Relaxed structures from a DFT study of one H2 molecule in hydrogenated amorphous silicon carbonitride (SiCN:H) with 39% H (modelled as Si36N22C28H54)

They can include metastable forms, forms that only their symmetry keeps from distorting, and reference structures, such as a clean host or a free molecule. Many lattices were held, and may come from another functional. Learned potentials proposed many of the starting structures, and made any amorphous part.

A cell of the film with one added H2 (28 C, 56 H, 22 N and 36 Si atoms), relaxed in r2SCAN+rVV10:
142
Lattice="11.2505 -0.0813 -0.3651 -0.0861 11.3931 0.3412 -0.3669 0.3356 11.7494" pbc="T T T"
Si 7.008 0.374 -0.083
H 9.19 2.796 0.064
C 9.476 3.856 0.065
Si 10.949 8.019 0.119
H 3.53 0.789 0.217
H 5.978 1.377 0.303
H 0.142 5.864 0.291
Si 3.992 6.3 0.337
Si 2.51 8.659 0.349
Si 5.411 8.976 0.368
H 9.248 9.583 0.443
N 9.454 8.621 0.686
Si 8.137 7.492 0.926
N 0.977 9.25 0.861
N 2.602 7.081 1.029
H 9.575 4.176 1.103
N -0.032 6.461 1.1
N 3.9 9.403 1.162
H 6.02 5.16 1.273
C 6.595 8.329 1.642
C 5.161 5.683 1.71
H 8.824 11.147 1.698
C 7.745 11.288 1.839
H 9.643 6.197 2.039
Si 1.335 6.677 2.138
H 7.737 0.759 2.171
H 4.583 4.934 2.269
N 8.712 6.55 2.28
Si 0.911 9.533 2.554
Si 5.727 7.08 2.847
H 9.31 9.332 2.792
Si 7.088 9.781 2.761
H -0.081 10.601 2.78
Si 3.929 9.299 2.936
H 10.996 4.568 3.002
N 0.529 7.943 3.112
H 2.001 1.1 3.258
N 2.124 5.665 3.26
H 4.161 2.965 3.371
N 2.389 9.912 3.385
H 5.267 11.343 3.381
H 9.676 1.028 3.546
H 9.378 4.179 3.572
N 4.203 7.655 3.589
C 8.623 9.204 3.648
C 5.421 10.269 3.564
H 1.769 4.794 3.651
C 10.44 4.173 3.854
Si 8.577 7.338 3.852
H 10.731 3.129 3.992
N 6.895 6.966 4.154
C 1.857 0.893 4.324
H 5.296 2.028 4.373
C 4.436 2.712 4.403
Si 3.056 6.597 4.427
C 9.345 0.623 4.509
H 8.287 0.885 4.643
H 0.855 1.258 4.578
H 6.067 4.883 4.58
H 5.452 10.138 4.655
Si 0.313 7.973 4.825
Si 9.52 10.162 4.944
Si 1.793 10.486 4.926
H 6.512 6.93 5.093
C 10.016 6.961 5.113
H 9.904 1.135 5.303
Si 2.987 1.967 5.286
Si 4.975 4.253 5.333
C 0.082 9.806 5.322
Si 10.518 5.18 5.424
N 1.903 7.479 5.393
N 1.911 3.278 5.53
N 3.65 5.402 5.558
H 0.989 2.934 5.789
H 8.278 4.52 6.119
Si 2.317 4.629 6.481
C 9.275 4.461 6.579
H 7.905 9.262 6.563
C 8.987 9.477 6.611
C 2.43 9.993 6.609
N 0.753 5.268 6.711
H 5.025 10.71 6.722
H 6.41 2.943 6.768
H 9.496 3.398 6.764
Si 9.89 7.828 6.841
N 3.543 1.357 6.852
C 5.586 3.642 7.001
Si 2.116 8.094 6.988
H 6.779 6.027 7.069
Si 0.625 9.996 7.142
Si 3.724 11.003 7.4
H 0.677 5.962 7.46
H 8.916 0.568 7.57
H 4.258 7.465 7.636
Si 4.217 2.682 7.842
C 0.425 8.231 7.803
H 6.384 8.371 7.954
C 3.025 4.144 8.134
Si 6.352 4.991 8.067
Si 9.306 10.557 8.097
Si 9.247 5.275 8.248
N 9.021 7.019 8.15
C 3.316 7.43 8.204
H 6.4 11.165 8.443
H 2.142 3.798 8.698
C -0.071 10.681 8.739
N 6.039 8.578 8.891
H 6.036 1.762 9.022
H 10.537 4.987 8.951
N 3.807 10.456 9.047
H 7.992 3.421 9.102
C 7.819 4.508 9.122
Si 3.596 5.694 9.068
N 5.332 5.815 9.199
H 0.254 11.637 9.162
C 4.98 1.856 9.304
Si 0.449 8.967 9.52
C 8.424 9.782 9.543
Si 6.612 10.132 9.486
Si 3.504 8.754 9.555
Si 8.858 7.929 9.669
Si 5.927 7.248 10.018
H 4.952 2.556 10.15
N 10.527 8.137 10.18
Si 4.235 11.617 10.279
H 2.462 1.692 10.441
N 1.971 8.944 10.368
H 8.936 10.262 10.382
H 7.612 1.393 10.761
C 2.985 5.404 10.825
Si 7.736 5.076 10.9
H 1.887 5.39 10.872
C 7.634 6.991 10.892
C 2.861 0.809 10.963
H 10.202 1.012 11.021
H 3.318 4.374 11.025
C 4.516 7.944 10.993
C 5.717 10.718 11.07
H 10.712 0.489 11.187
H 10.085 4.262 11.324
H 1.953 11.493 11.406
H 6.489 4.569 11.533

A cell of the film with one added H2 (28 C, 56 H, 22 N and 36 Si atoms), relaxed in r2SCAN+rVV10:
142
Lattice="11.2505 -0.0813 -0.3651 -0.0861 11.3931 0.3412 -0.3669 0.3356 11.7494" pbc="T T T"
Si 7.02 0.374 -0.086
H 9.208 2.795 0.039
C 9.48 3.859 0.057
Si 10.949 8.019 0.122
H 3.538 0.794 0.223
H 6.001 1.391 0.291
H 0.145 5.863 0.298
Si 3.992 6.302 0.338
Si 2.509 8.662 0.351
Si 5.411 8.978 0.37
H 9.241 9.58 0.445
N 9.453 8.62 0.689
Si 8.136 7.49 0.929
N 0.976 9.252 0.863
N 2.603 7.083 1.031
H 9.575 4.166 1.099
N -0.031 6.462 1.105
H 1.416 2.965 1.22
N 3.9 9.406 1.163
H 6.018 5.16 1.276
H 1.868 3.42 1.602
C 6.595 8.33 1.644
C 5.159 5.685 1.712
H 8.828 11.145 1.706
C 7.748 11.288 1.841
H 9.642 6.195 2.042
Si 1.335 6.681 2.141
H 7.738 0.759 2.172
H 4.58 4.936 2.271
N 8.711 6.549 2.282
Si 0.911 9.537 2.554
Si 5.726 7.082 2.849
H 9.31 9.332 2.794
Si 7.088 9.782 2.762
H -0.082 10.604 2.783
Si 3.929 9.303 2.938
H 10.989 4.576 2.999
N 0.529 7.947 3.114
H 1.987 1.108 3.266
N 2.127 5.669 3.264
H 4.155 2.969 3.372
N 2.388 9.916 3.387
H 5.269 11.346 3.378
H 9.676 1.03 3.549
H 9.378 4.173 3.576
N 4.204 7.659 3.591
C 8.623 9.204 3.65
C 5.422 10.272 3.564
H 1.751 4.813 3.67
C 10.442 4.176 3.854
Si 8.576 7.338 3.854
H 10.744 3.135 3.986
N 6.894 6.968 4.156
C 1.852 0.895 4.332
H 5.294 2.031 4.368
C 4.434 2.714 4.403
Si 3.057 6.602 4.431
C 9.343 0.624 4.511
H 8.285 0.885 4.643
H 0.852 1.256 4.597
H 6.066 4.883 4.578
H 5.452 10.144 4.656
Si 0.312 7.976 4.827
Si 9.519 10.164 4.946
Si 1.792 10.488 4.929
H 6.51 6.931 5.095
C 10.016 6.962 5.115
H 9.9 1.136 5.306
Si 2.986 1.97 5.289
Si 4.974 4.255 5.333
C 0.082 9.808 5.324
Si 10.518 5.181 5.425
N 1.903 7.482 5.395
N 1.911 3.282 5.531
N 3.651 5.406 5.561
H 0.99 2.939 5.791
H 8.278 4.522 6.119
Si 2.318 4.632 6.483
C 9.275 4.462 6.579
H 7.904 9.261 6.563
C 8.985 9.477 6.612
C 2.429 9.996 6.612
N 0.754 5.27 6.712
H 5.024 10.711 6.725
H 6.41 2.945 6.768
H 9.496 3.399 6.766
Si 9.889 7.829 6.842
N 3.542 1.36 6.855
C 5.586 3.644 7.001
Si 2.115 8.097 6.991
H 6.778 6.029 7.068
Si 0.624 9.998 7.144
Si 3.723 11.006 7.403
H 0.677 5.964 7.461
H 8.914 0.568 7.569
H 4.258 7.47 7.638
Si 4.218 2.685 7.843
C 0.424 8.233 7.805
H 6.389 8.372 7.955
C 3.026 4.146 8.136
Si 6.352 4.994 8.066
Si 9.304 10.558 8.097
Si 9.246 5.277 8.248
N 9.021 7.021 8.152
C 3.316 7.434 8.206
H 6.401 11.167 8.445
H 2.143 3.8 8.699
C -0.073 10.683 8.741
N 6.042 8.58 8.892
H 6.038 1.763 9.023
H 10.536 4.988 8.952
H 7.991 3.422 9.1
C 7.818 4.509 9.121
Si 3.596 5.697 9.068
N 3.807 10.458 9.05
N 5.332 5.818 9.198
H 0.251 11.639 9.165
C 4.982 1.858 9.305
Si 0.447 8.969 9.523
C 8.425 9.785 9.546
Si 6.612 10.134 9.488
Si 3.502 8.756 9.558
Si 8.857 7.93 9.671
Si 5.927 7.25 10.019
H 4.955 2.558 10.15
N 10.527 8.138 10.183
Si 4.236 11.62 10.282
H 2.471 1.701 10.448
N 1.969 8.946 10.37
H 8.941 10.267 10.383
H 7.636 1.375 10.756
C 2.985 5.407 10.824
Si 7.735 5.077 10.899
H 1.887 5.392 10.873
C 7.633 6.991 10.894
C 2.865 0.816 10.969
H 3.318 4.377 11.025
C 4.516 7.947 10.994
C 5.718 10.72 11.072
H 10.088 4.284 11.319
H 1.952 11.505 11.415
H 6.489 4.568 11.534

A cell of the film with one added H2 (28 C, 56 H, 22 N and 36 Si atoms), relaxed in r2SCAN+rVV10:
142
Lattice="11.2505 -0.0813 -0.3651 -0.0861 11.3931 0.3412 -0.3669 0.3356 11.7494" pbc="T T T"
Si 7.028 0.369 -0.087
H 9.196 2.795 0.059
C 9.476 3.857 0.066
Si 10.949 8.019 0.123
H 3.543 0.798 0.221
H 6.015 1.393 0.292
H 0.143 5.864 0.297
Si 3.99 6.304 0.339
Si 2.508 8.663 0.352
Si 5.411 8.978 0.371
H 9.24 9.578 0.448
N 9.452 8.618 0.691
Si 8.136 7.488 0.93
N 0.975 9.253 0.864
N 2.601 7.085 1.032
H 9.571 4.172 1.106
N -0.032 6.462 1.105
N 3.9 9.406 1.165
H 6.024 5.177 1.264
C 6.595 8.327 1.644
C 5.161 5.688 1.708
H 8.835 11.129 1.698
C 7.757 11.278 1.836
H 9.644 6.195 2.043
Si 1.335 6.68 2.141
H 7.756 0.748 2.168
H 6.959 3.036 2.217
H 4.595 4.926 2.264
N 8.712 6.547 2.284
Si 0.911 9.537 2.556
H 7.359 3.269 2.802
H 9.312 9.327 2.797
Si 7.09 9.778 2.761
H -0.081 10.604 2.785
Si 5.725 7.081 2.85
Si 3.929 9.303 2.939
H 11.012 4.568 3.01
N 0.53 7.947 3.115
H 1.995 1.107 3.266
N 2.126 5.669 3.264
H 4.161 2.964 3.376
N 2.389 9.917 3.388
H 5.272 11.347 3.375
H 9.667 1.029 3.547
H 9.389 4.197 3.569
N 4.203 7.658 3.593
C 5.424 10.273 3.563
H 1.772 4.798 3.655
C 8.623 9.201 3.651
C 10.449 4.178 3.859
Si 8.576 7.336 3.855
H 10.727 3.131 3.996
N 6.894 6.964 4.156
C 1.853 0.896 4.331
H 5.291 2.029 4.382
C 4.432 2.713 4.41
Si 3.056 6.6 4.432
C 9.335 0.623 4.508
H 8.275 0.88 4.638
H 0.85 1.258 4.588
H 6.062 4.886 4.584
H 5.456 10.147 4.655
Si 0.312 7.976 4.828
Si 9.518 10.163 4.946
Si 1.792 10.489 4.93
H 6.51 6.931 5.095
C 10.016 6.963 5.117
H 9.888 1.139 5.304
Si 2.983 1.971 5.293
Si 4.972 4.255 5.337
C 0.081 9.809 5.325
Si 10.521 5.183 5.43
N 1.903 7.482 5.396
N 1.907 3.282 5.536
N 3.648 5.405 5.563
H 0.985 2.939 5.796
H 8.278 4.524 6.119
Si 2.316 4.632 6.487
C 9.274 4.463 6.58
H 7.903 9.261 6.565
C 8.985 9.478 6.613
C 2.428 9.997 6.614
N 0.754 5.273 6.719
H 5.023 10.714 6.725
H 6.409 2.946 6.769
H 9.493 3.4 6.766
Si 9.889 7.829 6.844
N 3.54 1.36 6.859
C 5.585 3.644 7.004
Si 2.115 8.097 6.992
H 6.777 6.029 7.072
Si 0.623 9.999 7.146
Si 3.723 11.006 7.405
H 0.678 5.967 7.468
H 8.913 0.568 7.57
H 4.257 7.469 7.64
Si 4.218 2.684 7.847
C 0.424 8.234 7.807
H 6.389 8.37 7.957
C 3.025 4.146 8.139
Si 6.351 4.993 8.07
Si 9.304 10.558 8.098
Si 9.246 5.277 8.25
N 9.021 7.021 8.154
C 3.315 7.433 8.208
H 6.401 11.165 8.445
H 2.142 3.8 8.702
C -0.074 10.683 8.743
N 6.042 8.579 8.893
H 6.039 1.764 9.025
H 10.535 4.987 8.953
H 7.991 3.422 9.102
C 7.818 4.509 9.123
Si 3.595 5.697 9.071
N 3.808 10.458 9.051
N 5.331 5.817 9.202
H 0.25 11.639 9.167
C 4.983 1.857 9.308
Si 0.447 8.97 9.524
C 8.425 9.784 9.548
Si 6.612 10.133 9.489
Si 3.502 8.757 9.559
Si 8.857 7.93 9.673
Si 5.926 7.25 10.021
H 4.955 2.558 10.154
N 10.527 8.138 10.184
Si 4.237 11.62 10.283
H 2.47 1.699 10.447
N 1.969 8.948 10.371
H 8.94 10.267 10.385
H 7.643 1.367 10.752
C 2.982 5.408 10.827
Si 7.735 5.075 10.902
H 1.884 5.397 10.873
C 7.633 6.99 10.895
C 2.866 0.816 10.969
H 3.313 4.377 11.029
C 4.515 7.947 10.995
C 5.718 10.719 11.073
H 10.084 4.271 11.326
H 1.955 11.505 11.421
H 6.486 4.569 11.532

A cell of the film with one added H2 (28 C, 56 H, 22 N and 36 Si atoms), relaxed in r2SCAN+rVV10:
142
Lattice="11.2505 -0.0813 -0.3651 -0.0861 11.3931 0.3412 -0.3669 0.3356 11.7494" pbc="T T T"
Si 7.025 0.373 -0.091
H 9.193 2.801 0.064
C 9.467 3.865 0.077
Si 10.951 8.023 0.117
H 3.54 0.799 0.213
H 6.01 1.395 0.282
H 0.143 5.867 0.289
Si 3.994 6.303 0.334
Si 2.51 8.663 0.346
Si 5.413 8.979 0.365
H 9.242 9.581 0.439
N 9.454 8.622 0.686
Si 8.137 7.492 0.925
N 0.977 9.255 0.858
N 2.604 7.085 1.025
H 9.544 4.181 1.117
N -0.031 6.464 1.097
N 3.902 9.406 1.159
H 6.019 5.161 1.271
C 6.596 8.331 1.64
C 5.161 5.686 1.708
H 8.829 11.145 1.707
C 7.749 11.288 1.839
H 9.645 6.2 2.038
Si 1.336 6.681 2.134
H 7.738 0.76 2.168
H 4.581 4.937 2.266
N 8.714 6.551 2.278
Si 0.913 9.536 2.55
Si 5.727 7.082 2.845
H 9.312 9.332 2.791
Si 7.089 9.782 2.76
H -0.079 10.605 2.775
Si 3.93 9.302 2.933
H 10.993 4.572 3.001
N 0.531 7.946 3.11
H 2.004 1.104 3.257
N 2.124 5.668 3.258
H 4.165 2.967 3.369
N 2.391 9.916 3.383
H 5.27 11.346 3.379
H 9.678 1.032 3.544
H 9.379 4.181 3.576
H 1.768 4.798 3.648
N 4.204 7.658 3.587
C 8.625 9.205 3.647
C 5.423 10.271 3.562
Si 8.578 7.339 3.85
C 10.442 4.176 3.855
H 10.734 3.133 3.99
N 6.896 6.969 4.152
C 1.86 0.895 4.323
H 5.3 2.031 4.37
C 4.44 2.714 4.401
Si 3.057 6.599 4.425
C 9.348 0.626 4.506
H 8.29 0.888 4.641
H 0.858 1.259 4.578
H 6.069 4.885 4.576
H 5.454 10.14 4.653
Si 0.314 7.975 4.822
Si 9.522 10.166 4.941
Si 1.795 10.488 4.924
H 6.512 6.93 5.091
C 10.017 6.964 5.112
H 9.907 1.138 5.3
Si 2.991 1.97 5.284
Si 4.978 4.256 5.331
C 0.084 9.808 5.319
Si 10.52 5.183 5.425
N 1.904 7.48 5.391
N 1.916 3.282 5.525
N 3.652 5.404 5.556
H 0.992 2.939 5.774
H 8.283 4.515 6.126
Si 2.32 4.631 6.479
C 9.281 4.463 6.583
H 7.907 9.267 6.56
C 8.989 9.482 6.607
C 2.431 9.994 6.607
N 0.757 5.272 6.709
H 5.025 10.71 6.72
H 6.414 2.946 6.765
H 9.507 3.401 6.772
Si 9.889 7.832 6.838
N 3.546 1.359 6.85
C 5.59 3.645 6.999
Si 2.117 8.095 6.986
H 6.783 6.028 7.066
Si 0.626 9.996 7.139
Si 3.725 11.005 7.399
H 0.682 5.967 7.457
H 8.921 0.574 7.565
H 4.261 7.469 7.635
Si 4.221 2.684 7.84
C 0.425 8.231 7.8
H 6.392 8.372 7.95
C 3.027 4.145 8.132
Si 6.357 4.993 8.066
N 9.019 7.026 8.149
Si 9.309 10.562 8.093
Si 9.249 5.283 8.25
C 3.318 7.432 8.202
H 6.402 11.168 8.439
H 2.145 3.799 8.696
C -0.069 10.682 8.735
N 6.046 8.581 8.888
H 6.041 1.765 9.021
H 10.541 5.009 8.955
N 3.81 10.458 9.046
H 8.001 3.424 9.102
C 7.823 4.511 9.122
Si 3.599 5.696 9.065
N 5.336 5.819 9.195
H 0.259 11.637 9.155
C 4.985 1.857 9.301
H 10.837 2.503 9.347
Si 0.449 8.969 9.517
C 8.428 9.79 9.542
Si 6.615 10.136 9.483
Si 3.504 8.756 9.553
Si 8.859 7.935 9.668
H 10.604 2.023 9.867
Si 5.929 7.252 10.015
H 4.955 2.558 10.147
N 10.528 8.14 10.178
Si 4.238 11.62 10.277
H 2.471 1.7 10.437
N 1.971 8.947 10.365
H 8.942 10.273 10.38
H 7.648 1.367 10.752
C 2.986 5.407 10.821
Si 7.734 5.08 10.899
H 1.888 5.396 10.867
C 7.635 6.995 10.89
C 2.866 0.817 10.961
H 3.316 4.376 11.023
C 4.517 7.948 10.989
C 5.721 10.721 11.068
H 10.082 4.282 11.352
H 1.954 11.506 11.41
H 6.483 4.575 11.527

A cell of the film with one added H2 (28 C, 56 H, 22 N and 36 Si atoms), relaxed in r2SCAN+rVV10:
142
Lattice="11.2505 -0.0813 -0.3651 -0.0861 11.3931 0.3412 -0.3669 0.3356 11.7494" pbc="T T T"
Si 6.991 0.384 -0.069
H 9.157 2.811 0.072
C 9.437 3.873 0.085
Si 10.914 8.034 0.142
H 3.5 0.794 0.243
H 5.977 1.408 0.303
H 0.108 5.881 0.313
Si 3.956 6.316 0.359
Si 2.473 8.675 0.372
Si 5.376 8.991 0.39
H 9.207 9.595 0.47
H 0.71 1.257 0.743
N 9.417 8.633 0.71
Si 8.1 7.504 0.949
N 0.94 9.268 0.884
H 0.29 1.81 1.014
H 9.531 4.185 1.126
N -0.068 6.476 1.123
N 2.567 7.097 1.052
N 3.865 9.419 1.183
H 5.983 5.174 1.296
C 5.124 5.698 1.733
C 6.56 8.342 1.665
H 8.795 11.162 1.732
C 7.715 11.301 1.862
H 9.607 6.209 2.062
H 7.699 0.772 2.191
Si 1.299 6.691 2.16
H 4.545 4.949 2.291
N 8.676 6.563 2.303
Si 0.874 9.545 2.577
H 9.275 9.344 2.815
Si 7.053 9.795 2.783
H -0.122 10.606 2.811
Si 5.69 7.095 2.87
H 10.959 4.584 3.024
Si 3.893 9.314 2.958
N 0.493 7.954 3.134
H 1.961 1.115 3.284
N 2.089 5.679 3.283
H 4.124 2.977 3.393
N 2.353 9.928 3.407
H 5.233 11.358 3.403
H 9.644 1.04 3.569
H 9.344 4.188 3.596
N 4.167 7.67 3.612
C 5.387 10.283 3.586
H 1.735 4.807 3.672
C 8.588 9.217 3.671
C 10.407 4.186 3.877
Si 8.541 7.351 3.874
H 10.703 3.144 4.012
N 6.859 6.98 4.177
C 1.821 0.906 4.349
H 5.26 2.042 4.395
C 4.4 2.724 4.425
Si 3.02 6.611 4.45
C 9.311 0.636 4.53
H 0.82 1.269 4.607
H 6.03 4.896 4.599
H 8.253 0.898 4.663
H 5.417 10.152 4.677
Si 0.278 7.986 4.847
Si 1.757 10.499 4.949
Si 9.485 10.175 4.966
H 6.475 6.94 5.116
C 9.98 6.974 5.136
H 9.869 1.148 5.325
Si 2.952 1.98 5.31
C 0.047 9.819 5.345
Si 4.939 4.267 5.354
Si 10.483 5.193 5.447
N 1.868 7.492 5.416
N 1.875 3.291 5.555
N 3.614 5.415 5.58
H 0.954 2.946 5.815
H 8.243 4.531 6.142
Si 2.281 4.642 6.504
C 9.241 4.474 6.602
H 7.869 9.273 6.584
C 8.95 9.489 6.633
C 2.394 10.007 6.633
N 0.718 5.282 6.734
H 4.989 10.723 6.744
H 6.375 2.958 6.789
H 9.463 3.411 6.789
N 3.509 1.371 6.876
Si 9.855 7.841 6.863
C 5.551 3.657 7.022
Si 2.081 8.108 7.011
H 6.743 6.042 7.091
Si 0.589 10.01 7.165
Si 3.689 11.017 7.423
H 0.642 5.977 7.482
H 8.88 0.58 7.588
H 4.223 7.48 7.66
C 0.389 8.244 7.826
Si 4.184 2.696 7.864
H 6.352 8.383 7.974
Si 6.316 5.006 8.088
Si 9.27 10.57 8.117
C 2.99 4.157 8.157
N 8.986 7.033 8.174
C 3.28 7.444 8.227
Si 9.212 5.289 8.271
H 6.366 11.177 8.464
H 2.107 3.811 8.721
H 0.302 0.259 8.844
C -0.108 10.695 8.761
N 6.007 8.591 8.911
H 6.006 1.778 9.043
H 10.501 5 8.975
H 7.955 3.435 9.124
C 7.782 4.522 9.143
Si 3.56 5.708 9.091
N 3.774 10.469 9.07
N 5.296 5.83 9.221
C 4.95 1.87 9.325
Si 0.413 8.982 9.543
Si 6.578 10.145 9.507
Si 3.467 8.768 9.578
C 8.391 9.798 9.566
Si 8.823 7.943 9.692
Si 5.891 7.263 10.04
H 4.922 2.57 10.171
N 10.492 8.152 10.203
Si 4.206 11.632 10.3
N 1.935 8.963 10.391
H 8.905 10.28 10.404
H 2.439 1.713 10.471
H 7.61 1.376 10.769
C 2.948 5.419 10.848
Si 7.697 5.091 10.921
H 1.85 5.407 10.894
C 7.598 7.006 10.914
C 2.833 0.824 10.985
H 3.28 4.388 11.049
C 4.48 7.959 11.015
C 5.686 10.731 11.092
H 10.046 4.289 11.347
H 1.922 11.511 11.421
H 6.45 4.584 11.553

A cell of the film with one added H2 (28 C, 56 H, 22 N and 36 Si atoms), relaxed in r2SCAN+rVV10:
142
Lattice="11.2505 -0.0813 -0.3651 -0.0861 11.3931 0.3412 -0.3669 0.3356 11.7494" pbc="T T T"
Si 7.055 0.358 -0.097
H 9.232 2.779 0.038
C 9.507 3.843 0.051
Si 10.979 8.006 0.112
H 3.571 0.783 0.211
H 6.041 1.378 0.286
H 0.172 5.85 0.287
Si 4.019 6.293 0.329
Si 2.538 8.652 0.341
Si 5.44 8.966 0.36
H 9.27 9.565 0.437
N 9.482 8.604 0.68
Si 8.165 7.475 0.918
N 1.004 9.24 0.853
N 2.631 7.074 1.023
H 9.607 4.153 1.092
N -0.002 6.448 1.095
N 3.93 9.395 1.154
H 6.05 5.159 1.256
C 6.625 8.315 1.633
C 5.19 5.675 1.698
H 8.866 11.119 1.688
C 7.788 11.266 1.826
H 9.672 6.18 2.031
Si 1.365 6.668 2.131
H 7.786 0.734 2.16
H 4.619 4.918 2.255
N 8.741 6.533 2.272
H 7.29 2.924 2.396
Si 0.941 9.524 2.545
Si 5.754 7.07 2.838
H 9.342 9.314 2.785
Si 7.12 9.766 2.75
H -0.051 10.59 2.776
H 7.174 3.473 2.888
Si 3.959 9.292 2.928
H 11.065 4.524 3.008
N 0.559 7.934 3.104
H 2.036 1.09 3.253
N 2.158 5.657 3.253
H 4.19 2.952 3.367
N 2.419 9.904 3.377
H 5.306 11.336 3.373
H 9.694 1.015 3.536
H 9.424 4.192 3.542
H 1.806 4.785 3.644
N 4.234 7.647 3.583
C 8.653 9.188 3.64
C 5.455 10.26 3.553
Si 8.607 7.323 3.843
C 10.478 4.157 3.85
H 10.729 3.105 4.005
N 6.924 6.95 4.144
C 1.886 0.884 4.317
H 5.322 2.018 4.372
C 4.462 2.7 4.401
Si 3.087 6.589 4.421
C 9.366 0.609 4.499
H 8.307 0.868 4.632
H 0.883 1.249 4.567
H 6.092 4.873 4.574
H 5.487 10.127 4.645
Si 0.342 7.963 4.817
Si 9.547 10.149 4.935
Si 1.821 10.477 4.919
H 6.54 6.918 5.083
C 10.046 6.949 5.105
H 9.923 1.124 5.292
Si 3.013 1.959 5.283
Si 5 4.242 5.328
C 0.111 9.797 5.314
Si 10.549 5.168 5.417
N 1.933 7.471 5.386
N 1.937 3.27 5.525
N 3.678 5.393 5.553
H 1.014 2.927 5.779
H 8.304 4.519 6.104
Si 2.345 4.62 6.476
C 9.3 4.452 6.566
H 7.933 9.247 6.554
C 9.014 9.463 6.602
C 2.458 9.984 6.603
H 9.513 3.387 6.749
N 0.781 5.259 6.708
H 5.052 10.702 6.714
N 3.569 1.348 6.848
H 6.438 2.933 6.763
Si 9.919 7.816 6.833
C 5.615 3.632 6.995
Si 2.144 8.084 6.981
H 6.804 6.018 7.062
Si 0.653 9.986 7.135
Si 3.752 10.994 7.394
H 0.705 5.952 7.457
H 8.942 0.553 7.558
H 4.287 7.456 7.628
Si 4.246 2.672 7.836
C 0.454 8.221 7.796
H 6.419 8.356 7.947
C 3.054 4.133 8.128
Si 6.38 4.981 8.06
N 9.051 7.008 8.143
Si 9.334 10.544 8.086
Si 9.274 5.263 8.237
C 3.345 7.421 8.197
H 6.43 11.152 8.434
H 2.171 3.787 8.692
C -0.045 10.67 8.732
H 10.564 4.971 8.939
N 6.071 8.566 8.883
H 6.069 1.749 9.01
N 3.838 10.446 9.04
H 8.019 3.409 9.09
C 7.846 4.496 9.112
Si 3.624 5.685 9.061
N 5.36 5.804 9.192
H 0.278 11.627 9.156
C 5.013 1.845 9.296
Si 3.532 8.744 9.548
Si 0.477 8.957 9.513
C 8.454 9.771 9.536
Si 6.642 10.12 9.478
Si 8.888 7.916 9.662
Si 5.956 7.237 10.011
H 4.99 2.545 10.142
N 10.557 8.124 10.173
Si 4.267 11.608 10.272
H 2.502 1.689 10.437
N 1.999 8.936 10.36
H 8.97 10.253 10.373
H 7.669 1.361 10.743
C 3.007 5.399 10.816
Si 7.764 5.062 10.891
H 1.909 5.4 10.858
C 7.663 6.977 10.884
C 2.896 0.804 10.958
H 3.327 4.365 11.019
C 4.544 7.935 10.984
C 5.749 10.707 11.062
H 10.113 4.263 11.307
H 1.984 11.494 11.405
H 6.516 4.555 11.522
